Relaxed point defects in CdIn4As4Se (Pmn21)

Each is one defect in a periodic cell, named by the atoms that it adds and removes. Nearby atoms may have rearranged, and its site needn't be the most stable one. Unless it was free, the lattice is the bulk crystal's, which may come from another functional.

In in place of one Se atom (As32Cd8In33Se7, charge -1), relaxed in r2SCAN:
80
Lattice="-8.6348 0 6.1161 8.6348 0 6.1161 0 21.6296 0" pbc="T T T"
Cd -0.003 1.129 0.111
In 0.002 18.33 0.154
Se -2.202 1.082 1.658
Se 2.198 1.087 1.655
As -2.163 18.467 1.66
As 2.167 18.464 1.661
In -2.186 3.338 3.034
In 2.184 3.342 3.037
In -2.158 7.576 2.991
In 2.157 7.575 2.99
In -2.153 11.897 3.009
In 2.153 11.897 3.009
In -2.166 16.215 3.023
In 2.168 16.211 3.026
Cd -2.406 20.543 3.381
Cd 2.405 20.548 3.365
As -0.002 3.425 4.474
As -4.304 7.582 4.536
As -0.001 7.61 4.523
As 4.303 7.581 4.535
As 0 11.857 4.545
As -0.001 15.972 4.5
As -4.313 3.227 4.561
As 4.313 3.225 4.56
As -4.298 11.888 4.554
As 4.299 11.887 4.554
As -4.323 16.216 4.572
As 4.326 16.217 4.569
In -0.001 20.61 4.627
Se -4.624 20.511 4.78
Se 4.61 20.51 4.781
In 0.004 18.173 5.869
Cd 0.003 1.381 6.015
In -4.3 5.406 6.034
In 4.3 5.405 6.032
In -0.001 5.485 6.068
In -4.304 9.734 6.076
In 0 9.73 6.071
In 4.304 9.733 6.075
In 0 13.955 6.141
In -4.293 14.053 6.081
In 4.297 14.053 6.078
Cd -4.303 1.154 6.164
Cd 4.3 1.154 6.168
In -4.34 18.279 6.239
In 4.343 18.276 6.244
As -6.463 5.436 7.552
As -2.158 5.402 7.597
As 2.157 5.402 7.596
As 6.46 5.435 7.553
As -6.473 9.737 7.589
As -2.154 9.724 7.614
As 2.154 9.725 7.613
As 6.474 9.737 7.588
As -6.456 14.048 7.599
As 2.162 14.04 7.65
As 6.457 14.049 7.6
As -2.076 18.314 7.567
As 2.076 18.307 7.573
Se -2.104 1.081 7.704
Se 2.099 1.084 7.711
As -2.16 14.04 7.653
In -2.165 7.559 9.13
In 2.167 7.56 9.129
Cd -2.031 20.394 9.128
Cd 2.02 20.393 9.122
In -2.15 3.289 9.2
In 2.149 3.293 9.203
In -2.168 11.881 9.156
In 2.17 11.882 9.155
In -2.149 16.237 9.163
In 2.152 16.231 9.168
As -0.001 3.198 10.71
As 0.001 7.574 10.652
As 0.001 11.902 10.673
As 0 16.25 10.722
Se -0.004 20.525 10.86
In -0.002 5.399 12.157
In 0.001 9.735 12.18
In 0 14.066 12.21

In in place of one Se atom (As32Cd8In33Se7, charge -3), relaxed in r2SCAN:
80
Lattice="-8.6348 0 6.1161 8.6348 0 6.1161 0 21.6296 0" pbc="T T T"
Cd -0.005 1.13 0.086
In -0.001 18.281 0.058
In -2.158 7.562 3.035
In 2.156 7.562 3.034
In -2.155 11.899 3.026
In 2.152 11.899 3.024
In -2.094 16.234 3.003
In 2.095 16.239 3.005
Cd -2.201 20.489 3.014
Cd 2.216 20.493 2.999
In -2.087 3.289 3.082
In 2.085 3.285 3.083
In 0.012 20.904 4.391
As -4.272 16.166 4.514
As 4.273 16.164 4.513
As -4.242 3.285 4.585
As 4.242 3.284 4.581
As -4.325 7.562 4.568
As -0.001 7.573 4.564
As 4.324 7.562 4.564
As -4.321 11.894 4.557
As -0.002 11.905 4.561
As 4.319 11.893 4.553
As -0.001 16.32 4.6
As -0.002 3.042 4.675
Se -4.325 20.492 4.721
Se 4.326 20.49 4.722
In 0.002 5.322 5.979
In 0.002 14.126 6.026
In -0.003 18.696 6.015
Cd -4.176 1.146 6.084
Cd 4.178 1.146 6.085
In -4.295 5.399 6.124
In 4.29 5.399 6.121
In -4.319 9.733 6.071
In 0 9.738 6.067
In 4.318 9.732 6.069
In -4.304 14.066 6.097
In 4.302 14.063 6.094
In -4.245 18.243 6.149
In 4.249 18.242 6.151
Cd -0.009 0.9 6.49
Se -6.368 1.181 7.598
Se 6.364 1.174 7.609
As -6.49 5.418 7.614
As -2.117 5.414 7.616
As 2.116 5.413 7.619
As 6.485 5.42 7.609
As -6.469 9.726 7.621
As -2.161 9.723 7.609
As 2.16 9.722 7.608
As 6.466 9.726 7.622
As -6.484 14.041 7.606
As -2.137 14.034 7.613
As 2.137 14.034 7.615
As 6.481 14.037 7.604
As 2.105 18.337 7.646
As -6.418 18.355 7.573
As 6.421 18.357 7.579
As -2.107 18.338 7.651
Se -2.246 1.11 7.939
Se 2.236 1.111 7.93
In -2.153 7.564 9.137
In 2.155 7.564 9.138
In -2.158 11.889 9.13
In 2.159 11.887 9.131
In -2.175 16.21 9.142
In 2.177 16.213 9.141
In -2.192 3.362 9.287
In 2.194 3.358 9.288
Cd -2.181 20.37 9.283
Cd 2.185 20.372 9.277
As 0 3.246 10.728
As 0 7.591 10.677
As 0 11.874 10.666
As 0.001 16.18 10.655
Se 0.002 20.518 10.836
In -0.001 5.418 12.186
In -0.002 9.736 12.217
In -0.001 14.044 12.189

In in place of one Se atom (As32Cd8In33Se7, charge +2, atomic moments summing to 0.5 μB), relaxed in r2SCAN:
80
Lattice="-8.6348 0 6.1161 8.6348 0 6.1161 0 21.6296 0" pbc="T T T"
Cd 0.003 1.18 0.05
In 0.014 18.278 0.022
As -2.139 18.288 1.526
Se -2.181 1.183 1.62
As 2.142 18.305 1.552
Se 2.13 1.116 1.687
Cd -2.641 20.501 2.685
Cd 2.589 20.453 2.864
In -2.159 7.604 3.03
In 2.159 7.601 3.035
In -2.153 11.863 3.028
In 2.16 11.86 3.029
In 2.175 16.111 3.032
In -2.206 3.417 3.119
In 2.187 3.406 3.103
In -2.16 16.125 3.052
As -0.006 3.333 4.541
As -0.001 7.61 4.545
As 4.315 7.601 4.55
As -4.307 11.867 4.547
As 0.003 11.856 4.543
As 4.315 11.877 4.548
As -4.324 16.143 4.544
As 0.016 16.066 4.531
As 4.341 16.165 4.525
As -4.332 3.275 4.613
As 4.304 3.294 4.609
As -4.314 7.592 4.551
Se -4.322 20.521 4.777
Se 4.337 20.526 4.8
In -1.236 20.662 5.457
In -4.319 5.462 6.091
In 0.001 5.49 6.08
In 4.307 5.475 6.09
In -4.312 9.731 6.093
In 0.003 9.733 6.099
In 4.314 9.739 6.092
In 0.012 13.949 6.117
In -4.31 13.988 6.091
In 4.33 14.009 6.081
In 0.112 18.133 6.092
Cd -4.346 1.238 6.205
Cd 4.274 1.231 6.158
In -4.327 18.172 6.183
In 4.319 18.199 6.158
Cd -0.016 1.609 6.415
As -2.157 5.445 7.606
As 2.151 5.445 7.609
As -6.483 5.455 7.599
As 6.471 5.456 7.6
As -6.473 9.729 7.601
As -2.157 9.738 7.612
As 2.161 9.73 7.613
As 6.477 9.734 7.599
As -6.473 14.002 7.596
As -2.155 14.024 7.613
As 2.177 14.015 7.611
As 6.48 14.016 7.608
As -2.121 18.398 7.613
As 2.186 18.357 7.67
Se 2.156 1.095 7.804
Se -2.215 1.094 7.869
In -2.125 16.173 9.125
In 2.154 16.152 9.133
In 2.157 3.394 9.24
In -2.157 7.601 9.153
In 2.157 7.596 9.157
In -2.158 11.872 9.159
In 2.17 11.867 9.154
Cd 2.096 20.445 9.228
In -2.164 3.428 9.276
Cd -2.15 20.405 9.309
As 0.005 3.26 10.724
As -0.002 7.593 10.671
As 0.005 11.885 10.663
As 0.01 16.193 10.668
Se 0.009 20.537 10.869
In -0.003 5.45 12.195
In 0.003 9.74 12.204
In -0.002 14.018 12.201

In in place of one Se atom (As32Cd8In33Se7, charge -2, atomic moments summing to 0.5 μB), loosely relaxed in r2SCAN:
80
Lattice="-8.6348 0 6.1161 8.6348 0 6.1161 0 21.6296 0" pbc="T T T"
In -0.003 18.27 0.024
Cd -0.007 1.137 0.063
Cd -2.167 20.48 2.872
Cd 2.183 20.491 2.865
In -2.16 7.569 3.036
In 2.157 7.571 3.035
In -2.158 11.891 3.026
In 2.156 11.892 3.026
In -2.1 16.208 3.016
In 2.098 16.212 3.016
In -2.092 3.325 3.107
In 2.092 3.324 3.108
As -4.276 16.163 4.522
As 4.275 16.16 4.517
In 0.004 20.837 4.465
As -4.254 3.286 4.597
As 4.257 3.285 4.59
As -4.324 7.568 4.568
As -0.001 7.585 4.56
As 4.321 7.568 4.565
As -4.32 11.892 4.556
As -0.001 11.889 4.555
As 4.319 11.891 4.554
As -0.002 16.268 4.605
As 0 3.102 4.685
Se -4.217 20.499 4.697
Se 4.219 20.5 4.698
In 0.001 5.364 6.002
In 0.001 14.083 6.039
Cd -4.183 1.152 6.099
Cd 4.185 1.155 6.098
In -4.297 5.412 6.124
In 4.294 5.41 6.121
In -4.315 9.734 6.076
In 0 9.736 6.077
In 4.315 9.733 6.074
In -4.305 14.053 6.098
In 4.303 14.052 6.097
In -4.228 18.247 6.144
In 4.225 18.242 6.14
In -0.003 18.593 6.058
Cd 0.004 0.956 6.473
As -6.43 18.316 7.549
As 6.423 18.312 7.548
Se -6.389 1.197 7.615
Se 6.383 1.192 7.622
As -6.488 5.426 7.614
As -2.124 5.427 7.618
As 2.124 5.426 7.62
As 6.484 5.427 7.612
As -6.467 9.728 7.617
As -2.159 9.726 7.614
As 2.159 9.726 7.613
As 6.464 9.726 7.619
As -6.483 14.035 7.606
As -2.143 14.028 7.613
As 2.142 14.029 7.615
As 6.479 14.033 7.605
As -2.119 18.346 7.681
As 2.115 18.343 7.677
Se -2.235 1.115 7.934
Se 2.237 1.118 7.936
In -2.155 7.573 9.145
In 2.154 7.573 9.146
In -2.158 11.886 9.138
In 2.158 11.885 9.138
In -2.176 16.194 9.14
In 2.177 16.196 9.142
In -2.187 3.376 9.28
In 2.192 3.377 9.285
Cd -2.221 20.398 9.294
Cd 2.228 20.395 9.288
As 0 16.171 10.647
As 0.001 3.253 10.725
As -0.001 7.593 10.681
As 0 11.875 10.671
Se 0.002 20.518 10.825
In -0.001 5.422 12.191
In -0.001 9.736 12.22
In -0.001 14.041 12.192

In in place of one As atom (As31Cd8In33Se8, charge -2), loosely relaxed in r2SCAN:
80
Lattice="-8.6348 0 6.1161 8.6348 0 6.1161 0 21.6296 0" pbc="T T T"
In 0 18.288 0.031
Cd 0 1.161 0.076
Se -2.167 1.094 1.656
Se 2.165 1.093 1.655
In -2.126 7.598 2.995
In 2.129 7.599 2.995
In -2.161 11.895 2.951
In 2.162 11.893 2.952
In -2.132 16.2 2.979
In 2.13 16.2 2.979
In -2.154 3.348 3.095
In 2.157 3.347 3.094
Cd -2.156 20.461 3.12
Cd 2.155 20.46 3.119
As -4.32 11.898 4.512
In -0.001 11.897 4.546
As 4.321 11.898 4.511
As -4.267 16.242 4.538
As -0.001 16.247 4.546
As 4.265 16.243 4.538
As -4.31 3.238 4.593
As 0.001 3.208 4.586
As 4.313 3.237 4.591
As -4.263 7.549 4.551
As 0.001 7.546 4.565
As 4.264 7.547 4.551
Se -4.31 20.54 4.718
Se 4.309 20.541 4.717
Se -0.001 20.57 4.71
In 0.002 5.397 6.049
In -4.265 9.742 6.042
In 4.265 9.742 6.041
In -4.265 14.053 6.042
In 4.261 14.054 6.042
In -4.297 5.415 6.085
In 4.298 5.413 6.085
In -0.003 9.723 6.13
In -0.002 14.077 6.123
In 0.002 18.306 6.138
Cd -4.312 1.161 6.176
Cd 0.001 1.159 6.195
Cd 4.313 1.161 6.177
In -4.296 18.287 6.177
In 4.297 18.288 6.177
As -6.424 9.71 7.531
As 6.424 9.711 7.533
As -6.424 14.075 7.534
As 6.422 14.075 7.533
As -6.477 5.416 7.589
As -2.142 5.416 7.615
As 2.145 5.415 7.616
As 6.478 5.415 7.589
As -6.478 18.403 7.632
As 6.478 18.404 7.633
As -2.173 9.691 7.661
As 2.168 9.692 7.657
As -2.171 14.093 7.66
As 2.166 14.093 7.66
As -2.142 18.401 7.663
As 2.144 18.403 7.664
Se -2.162 1.095 7.781
Se 2.162 1.095 7.782
In -2.153 11.894 9.149
In 2.154 11.893 9.15
In -2.158 3.344 9.223
In 2.161 3.344 9.225
In -2.194 7.569 9.18
In 2.197 7.571 9.178
In -2.195 16.225 9.165
In 2.193 16.225 9.166
Cd -2.162 20.466 9.247
Cd 2.162 20.467 9.248
As 0.001 3.227 10.71
As 0.001 7.569 10.662
As 0 11.896 10.666
As -0.001 16.221 10.651
Se -0.001 20.553 10.833
In 0 5.418 12.175
In -0.001 9.739 12.201
In 0 14.055 12.201

In in place of one As atom (As31Cd8In33Se8, charge -1, atomic moments summing to 0.6 μB), relaxed in r2SCAN:
80
Lattice="-8.6348 0 6.1161 8.6348 0 6.1161 0 21.6296 0" pbc="T T T"
In -0.002 18.287 0.033
Cd 0.001 1.161 0.065
Se -2.164 1.092 1.645
Se 2.163 1.094 1.645
In -2.154 7.576 2.999
In 2.152 7.571 2.997
In -2.156 16.219 2.985
In 2.152 16.226 2.985
In -2.156 3.34 3.088
In 2.158 3.34 3.089
In -2.279 11.892 3.058
In 2.291 11.893 3.054
Cd -2.157 20.466 3.112
Cd 2.155 20.467 3.112
As -0.001 7.452 4.525
As 4.296 7.565 4.547
As -4.434 11.897 4.55
As -4.296 16.224 4.541
As 4.294 16.225 4.535
As -0.002 16.347 4.511
As -4.306 3.232 4.588
As 0.001 3.192 4.575
As 4.309 3.232 4.587
As -4.296 7.566 4.554
In -0.003 11.901 4.556
As 4.432 11.897 4.555
Se -4.305 20.543 4.714
Se 4.302 20.543 4.714
Se -0.001 20.58 4.701
In 0.011 9.6 6.031
In 0.012 14.204 6.026
In 0.001 5.344 6.074
In -4.3 5.408 6.07
In 4.302 5.41 6.068
In -4.305 9.736 6.071
In 4.302 9.73 6.071
In -4.306 14.058 6.07
In 4.302 14.065 6.072
Cd -4.31 1.16 6.179
Cd 0 1.157 6.201
Cd 4.31 1.16 6.18
In -4.3 18.295 6.16
In 4.303 18.293 6.158
In 0 18.36 6.167
As -6.471 5.41 7.579
As -2.151 5.418 7.613
As 2.153 5.418 7.612
As 6.47 5.412 7.582
As -6.452 9.733 7.601
As -2.146 9.706 7.602
As 2.15 9.699 7.612
As 6.444 9.734 7.599
As 6.444 14.05 7.601
As -6.452 14.053 7.604
As -2.145 14.082 7.6
As 2.148 14.088 7.613
As -6.471 18.408 7.623
As 6.47 18.404 7.627
As -2.154 18.402 7.664
As 2.156 18.401 7.662
Se -2.162 1.095 7.782
Se 2.161 1.095 7.782
In -2.103 11.895 9.098
In 2.1 11.894 9.101
In -2.171 16.215 9.143
In -2.162 3.342 9.224
In 2.166 3.342 9.224
In -2.171 7.582 9.157
In 2.173 7.577 9.163
In 2.171 16.221 9.151
Cd -2.167 20.472 9.252
Cd 2.166 20.47 9.251
As 0.002 3.233 10.703
As -0.001 7.591 10.677
As -0.002 11.898 10.675
As -0.002 16.198 10.665
Se -0.001 20.542 10.828
In -0.001 5.416 12.175
In -0.004 9.752 12.224
In -0.003 14.043 12.224

In in place of one Cd atom (As32Cd7In33Se8, charge +1), relaxed in r2SCAN:
80
Lattice="-8.6348 0 6.1161 8.6348 0 6.1161 0 21.6296 0" pbc="T T T"
In -0.001 1.176 0.03
In -0.001 18.261 0.07
Se -2.117 1.094 1.621
Se 2.116 1.096 1.62
In -2.16 7.596 3.027
In 2.159 7.596 3.026
In -2.158 11.894 3.025
In 2.156 11.894 3.026
In -2.16 16.203 3.01
In 2.158 16.204 3.011
In -2.139 3.372 3.103
In 2.143 3.374 3.104
Cd -2.137 20.432 3.128
Cd 2.131 20.436 3.125
As -4.318 11.896 4.549
As 4.316 11.895 4.549
As -4.314 16.202 4.542
As -0.001 16.206 4.537
As 4.312 16.202 4.542
As -4.298 3.232 4.592
As 0.002 3.232 4.6
As 4.301 3.232 4.592
As -4.316 7.584 4.555
As 0 7.582 4.551
As 4.314 7.584 4.555
As -0.001 11.896 4.551
Se -4.302 20.533 4.708
Se -0.003 20.537 4.725
Se 4.295 20.533 4.707
In -4.301 5.424 6.066
In 0 5.422 6.069
In 4.301 5.424 6.066
In -4.317 9.745 6.083
In -0.001 9.742 6.081
In 4.314 9.745 6.083
In -4.316 14.047 6.082
In 4.315 14.047 6.082
In 0 14.051 6.08
Cd -4.299 1.147 6.16
Cd 4.301 1.146 6.16
Cd 0 1.153 6.186
In -4.302 18.277 6.159
In -0.001 18.276 6.162
In 4.301 18.276 6.156
As -6.462 5.435 7.597
As -2.151 5.425 7.609
As 2.15 5.424 7.61
As 6.461 5.434 7.599
As -6.477 9.74 7.605
As -2.159 9.735 7.609
As 2.156 9.735 7.609
As 6.475 9.739 7.606
As -6.477 14.046 7.606
As -2.158 14.046 7.608
As 2.157 14.046 7.608
As 6.475 14.045 7.606
As -6.466 18.385 7.64
As 6.464 18.384 7.639
As -2.152 18.389 7.657
As 2.151 18.387 7.656
Se -2.166 1.09 7.777
Se 2.165 1.091 7.776
In -2.164 7.588 9.144
In 2.163 7.588 9.144
In -2.159 11.893 9.141
In 2.159 11.892 9.141
In -2.165 16.205 9.13
In 2.163 16.204 9.132
In -2.199 3.334 9.201
In 2.202 3.333 9.203
Cd -2.194 20.465 9.235
Cd 2.191 20.465 9.23
As 0.001 3.263 10.694
As 0 7.58 10.666
As -0.001 11.896 10.664
As -0.002 16.212 10.653
Se -0.001 20.573 10.845
In -0.001 5.453 12.224
In -0.001 9.745 12.198
In 0 14.051 12.197

In in place of one Cd atom (As32Cd7In33Se8, charge -1), relaxed in r2SCAN:
80
Lattice="-8.6348 0 6.1161 8.6348 0 6.1161 0 21.6296 0" pbc="T T T"
In -0.013 0.874 0.296
As 2.131 5.456 1.509
As -2.136 18.4 1.527
As 2.138 18.4 1.528
Se 2.427 1.144 1.838
Se -2.444 1.14 1.856
In -2.15 7.599 3.033
In 2.149 7.598 3.034
In -2.165 11.898 3.004
In 2.165 11.898 3.003
In -2.153 16.224 2.994
In 2.151 16.225 2.995
Cd 2.198 20.474 3.143
In -2.208 3.402 3.16
In 2.212 3.4 3.159
Cd -2.195 20.465 3.152
As -4.327 7.598 4.539
As 4.325 7.595 4.541
As -4.322 11.902 4.538
As 0 11.899 4.526
As 4.321 11.902 4.538
As -4.332 16.195 4.501
As -0.002 16.209 4.533
As 4.33 16.197 4.503
As -4.357 3.293 4.63
As 0.001 3.257 4.578
As 4.356 3.293 4.632
As -0.002 7.597 4.568
Se -4.341 20.529 4.749
Se 0.002 20.534 4.697
Se 4.338 20.529 4.748
In -0.002 5.413 6.076
In -4.351 5.453 6.103
In 4.347 5.453 6.106
In -4.323 9.742 6.065
In 4.323 9.742 6.064
In 0 9.755 6.076
In -4.322 14.061 6.059
In 0 14.051 6.056
In 4.321 14.061 6.059
In -4.355 18.263 6.137
In 4.355 18.264 6.14
Cd -4.246 1.195 6.181
Cd 0 1.171 6.161
Cd 4.25 1.191 6.179
In 0.001 18.302 6.15
As -2.168 5.43 7.594
As 2.163 5.429 7.597
As 6.503 5.456 7.623
As -6.478 9.743 7.599
As -2.163 9.74 7.594
As 2.162 9.739 7.594
As 6.477 9.744 7.599
As -2.158 14.045 7.583
As 2.157 14.045 7.584
As -6.477 14.053 7.595
As 6.476 14.052 7.595
As -2.188 18.373 7.595
As 2.188 18.372 7.598
Se -2.108 1.115 7.781
Se 2.108 1.116 7.78
In -2.148 7.578 9.127
In 2.146 7.578 9.127
In -2.162 11.895 9.117
In 2.162 11.894 9.117
In -2.145 16.216 9.094
In 2.142 16.215 9.095
In -2.112 3.364 9.25
Cd -2.219 20.458 9.173
Cd 2.221 20.459 9.172
In 2.112 3.362 9.251
As 0 11.883 10.641
As -0.002 16.161 10.645
Se 0.001 20.331 10.608
As -0.002 7.578 10.672
As -0.001 3.142 10.782
In 0 5.374 12.161
In 0 9.733 12.182
In 0 14.024 12.179
In 0.001 18.269 12.228

Se in place of one As atom (As63Cd16In64Se17, charge +1), relaxed in r2SCAN:
160
Lattice="-8.6348 0 12.2322 8.6348 0 12.2322 0 21.6296 0" pbc="T T T"
In 0 18.284 0.045
Cd 0 1.158 0.054
Cd -2.174 20.446 3.132
Cd 2.172 20.448 3.131
As 0.001 7.581 4.525
As 0 16.218 4.545
Se 0 3.276 4.575
As 0 11.896 4.551
Se -0.001 20.546 4.705
In 0 9.745 6.085
In 0 14.059 6.083
Cd -4.336 1.135 6.194
Cd -0.002 1.094 6.223
Cd 4.334 1.134 6.195
In 0.001 5.524 6.151
In -4.321 18.283 6.169
In 0 18.289 6.176
In 4.32 18.283 6.169
As -2.181 5.401 7.604
As 2.184 5.401 7.605
As -2.159 9.738 7.609
As 2.161 9.738 7.609
As -2.159 14.053 7.61
As 2.161 14.053 7.61
As -2.161 18.396 7.654
As 2.162 18.396 7.654
Se -2.162 1.117 7.765
Se 2.16 1.116 7.764
In -2.156 7.585 9.138
In 2.156 7.586 9.139
In -2.159 11.901 9.142
In 2.158 11.901 9.142
In -2.16 16.217 9.132
In 2.159 16.217 9.132
In -6.476 3.343 9.219
In -2.156 3.337 9.245
In 2.156 3.336 9.245
In 6.476 3.343 9.219
Cd -6.476 20.466 9.244
Cd -2.162 20.473 9.244
Cd 2.16 20.473 9.243
Cd 6.475 20.466 9.245
As -4.324 3.236 10.715
As 0.001 3.235 10.723
As 4.325 3.234 10.715
As -4.317 7.582 10.668
As 0.001 7.586 10.669
As 4.319 7.583 10.668
As -4.319 11.902 10.667
As 0 11.9 10.67
As 4.32 11.902 10.667
As -4.32 16.212 10.658
As 0 16.213 10.66
As 4.32 16.212 10.658
Se -4.319 20.537 10.838
Se -0.001 20.533 10.831
Se 4.317 20.537 10.838
In -4.311 5.416 12.18
In 0 5.42 12.184
In 4.311 5.416 12.179
In -4.312 9.748 12.196
In 0 9.747 12.201
In 4.312 9.748 12.196
In -4.316 14.06 12.198
In 0 14.06 12.2
In 4.315 14.06 12.198
Cd -4.316 1.155 12.304
Cd 0 1.15 12.305
Cd 4.317 1.154 12.305
In -4.313 18.286 12.281
In 0 18.288 12.284
In 4.312 18.286 12.281
As -6.496 5.445 13.713
As -2.159 5.421 13.718
As 2.161 5.421 13.717
As 6.497 5.445 13.711
As -6.475 9.742 13.72
As -2.158 9.738 13.728
As 2.159 9.738 13.728
As 6.477 9.741 13.721
As -6.476 14.052 13.725
As -2.158 14.053 13.728
As 2.159 14.053 13.728
As 6.477 14.052 13.725
As -6.476 18.388 13.761
As -2.158 18.395 13.769
As 2.158 18.395 13.769
As 6.476 18.387 13.761
Se -6.49 1.094 13.908
Se -2.161 1.102 13.898
Se 2.161 1.102 13.898
Se 6.49 1.092 13.908
In -6.475 16.215 15.247
In -2.157 16.219 15.245
In 2.156 16.219 15.245
In 6.473 16.215 15.247
In -6.363 3.35 15.268
In -2.152 3.343 15.335
In 2.155 3.343 15.334
In 6.366 3.349 15.267
In -6.452 7.6 15.257
In -2.149 7.582 15.25
In 2.149 7.582 15.25
In 6.452 7.599 15.257
In -6.473 11.9 15.255
In -2.157 11.899 15.255
In 2.157 11.899 15.255
In 6.472 11.9 15.255
Cd -2.152 20.469 15.359
Cd 2.151 20.469 15.359
As 0.002 3.234 16.83
As -4.302 7.593 16.786
As 0.001 7.585 16.788
As 4.304 7.593 16.786
As -4.315 11.901 16.784
As 0 11.902 16.784
As 4.316 11.9 16.784
As -4.315 16.212 16.774
As 0 16.213 16.775
As 4.316 16.212 16.774
As -4.31 3.233 16.861
As 4.313 3.233 16.859
Se -4.311 20.527 16.951
Se -0.001 20.533 16.955
Se 4.31 20.527 16.952
In -4.297 5.438 18.3
In 0.001 5.418 18.295
In 4.298 5.437 18.299
In -4.313 9.75 18.314
In 0 9.746 18.31
In 4.313 9.75 18.315
In -4.316 14.059 18.313
In 0 14.06 18.312
In 4.315 14.058 18.313
Cd -0.001 1.152 18.417
In 0 18.288 18.396
As -2.15 5.422 19.837
As 2.153 5.422 19.836
As -2.155 9.737 19.842
As 2.157 9.737 19.842
As -2.157 14.052 19.841
As 2.158 14.052 19.841
As -2.156 18.395 19.883
As 2.157 18.394 19.884
Se -2.151 1.098 20.018
Se 2.15 1.099 20.018
In -2.158 7.583 21.366
In 2.159 7.583 21.366
In -2.159 11.898 21.367
In 2.158 11.899 21.368
In -2.16 16.218 21.358
In 2.158 16.218 21.358
As 0 3.23 22.932
As 0.002 7.59 22.898
As 0.001 11.902 22.896
As 0 16.211 22.887
Se -0.001 20.533 23.069
In 0 5.411 24.383
In 0 9.75 24.423
In 0 14.058 24.426

As in place of one Se atom (As65Cd16In64Se15, charge -1), relaxed in r2SCAN:
160
Lattice="-8.6348 0 12.2322 8.6348 0 12.2322 0 21.6296 0" pbc="T T T"
Cd -0.005 1.155 0.088
In -0.002 18.29 0.072
In -2.142 3.33 3.108
In 2.135 3.329 3.108
Cd -2.09 20.475 3.191
Cd 2.083 20.477 3.19
As -0.002 3.234 4.622
As -0.002 7.592 4.551
As -0.001 11.893 4.551
As -0.002 16.214 4.56
As -0.003 20.566 4.699
In -0.003 5.42 6.057
In -0.003 9.742 6.078
In -0.002 14.059 6.068
In -0.004 18.397 6.083
Cd -4.311 1.14 6.185
Cd -0.003 1.064 6.151
Cd 4.297 1.14 6.182
In -4.304 18.3 6.174
In 4.297 18.301 6.172
As -2.157 5.43 7.6
As 2.152 5.43 7.6
As -2.161 9.735 7.609
As 2.158 9.735 7.608
As -2.156 14.043 7.607
As 2.154 14.042 7.607
As -2.141 18.376 7.646
As 2.136 18.376 7.644
Se -2.166 1.119 7.793
Se 2.157 1.118 7.795
In -2.164 7.577 9.137
In 2.159 7.578 9.136
In -2.164 11.894 9.135
In 2.159 11.894 9.135
In -2.163 16.217 9.117
In 2.158 16.217 9.116
In -6.481 3.34 9.224
In -2.164 3.348 9.221
In 2.157 3.349 9.22
In 6.473 3.339 9.224
Cd -6.478 20.465 9.245
Cd -2.169 20.463 9.22
Cd 2.162 20.462 9.219
Cd 6.47 20.467 9.244
As -0.002 16.201 10.65
As -0.003 3.246 10.709
As 4.313 3.249 10.708
As -4.319 3.25 10.708
As -4.321 7.582 10.67
As -0.001 7.581 10.668
As 4.318 7.582 10.67
As -4.321 11.898 10.668
As -0.002 11.898 10.666
As 4.318 11.898 10.668
As -4.316 16.198 10.652
As 4.312 16.199 10.652
Se -4.316 20.528 10.835
Se -0.003 20.53 10.825
Se 4.308 20.528 10.834
In -4.33 5.416 12.19
In -0.003 5.414 12.188
In 4.323 5.415 12.188
In -4.323 9.741 12.193
In -0.002 9.739 12.192
In 4.318 9.74 12.193
In -4.327 14.057 12.198
In -0.002 14.059 12.195
In 4.323 14.057 12.197
Cd -4.319 1.164 12.29
Cd -0.004 1.156 12.29
Cd 4.312 1.163 12.29
In -4.327 18.277 12.273
In -0.003 18.284 12.266
In 4.322 18.278 12.274
As -6.484 5.419 13.723
As -2.165 5.422 13.717
As 2.16 5.421 13.717
As 6.478 5.42 13.723
As -6.478 9.735 13.725
As -2.161 9.736 13.724
As 2.158 9.735 13.725
As 6.475 9.735 13.725
As -6.481 14.054 13.73
As -2.163 14.053 13.726
As 2.161 14.053 13.726
As 6.478 14.053 13.729
As -6.464 18.412 13.769
As -2.158 18.388 13.753
As 2.154 18.389 13.753
As 6.461 18.412 13.77
Se -6.459 1.104 13.88
Se -2.158 1.099 13.887
Se 2.149 1.099 13.887
Se 6.451 1.104 13.882
In -6.5 16.235 15.241
In -2.169 16.223 15.246
In 2.164 16.223 15.246
In 6.494 16.233 15.241
In -2.17 3.339 15.338
In 2.163 3.338 15.338
In -6.481 7.575 15.252
In -2.164 7.576 15.253
In 2.159 7.576 15.253
In 6.477 7.575 15.252
In -6.482 11.897 15.25
In -2.164 11.897 15.252
In 2.159 11.897 15.252
In 6.478 11.896 15.251
Cd -2.153 20.464 15.35
Cd 2.145 20.464 15.352
As -4.328 3.231 16.825
As -0.003 3.239 16.821
As 4.322 3.23 16.826
As -4.321 7.578 16.786
As -0.001 7.583 16.784
As 4.318 7.578 16.786
As -4.322 11.899 16.783
As -0.002 11.899 16.782
As 4.319 11.898 16.784
As -4.329 16.218 16.773
As -0.002 16.212 16.772
As 4.325 16.218 16.773
Se -4.291 20.525 16.94
Se 4.284 20.524 16.941
Se -0.005 20.531 16.955
In -4.325 5.406 18.3
In -0.003 5.412 18.3
In 4.319 5.406 18.301
In -4.32 9.739 18.309
In -0.002 9.741 18.311
In 4.316 9.738 18.309
In -4.324 14.065 18.307
In -0.002 14.06 18.312
In 4.32 14.064 18.307
Cd -0.005 1.159 18.416
In -0.003 18.289 18.402
As -2.163 5.42 19.832
As 2.157 5.42 19.832
As -2.161 9.735 19.842
As 2.157 9.735 19.842
As -2.162 14.052 19.84
As 2.16 14.052 19.84
As -2.165 18.39 19.882
As 2.159 18.388 19.883
Se -2.166 1.1 20.008
Se 2.153 1.099 20.011
In -2.16 7.574 21.369
In 2.155 7.575 21.37
In -2.16 11.897 21.368
In 2.155 11.897 21.368
In -2.161 16.22 21.363
In 2.154 16.219 21.364
As -0.004 3.232 22.944
As -0.001 7.579 22.902
As -0.002 11.896 22.9
As -0.003 16.215 22.897
Se -0.005 20.531 23.069
In -0.003 5.41 24.42
In -0.002 9.738 24.427
In -0.002 14.058 24.428
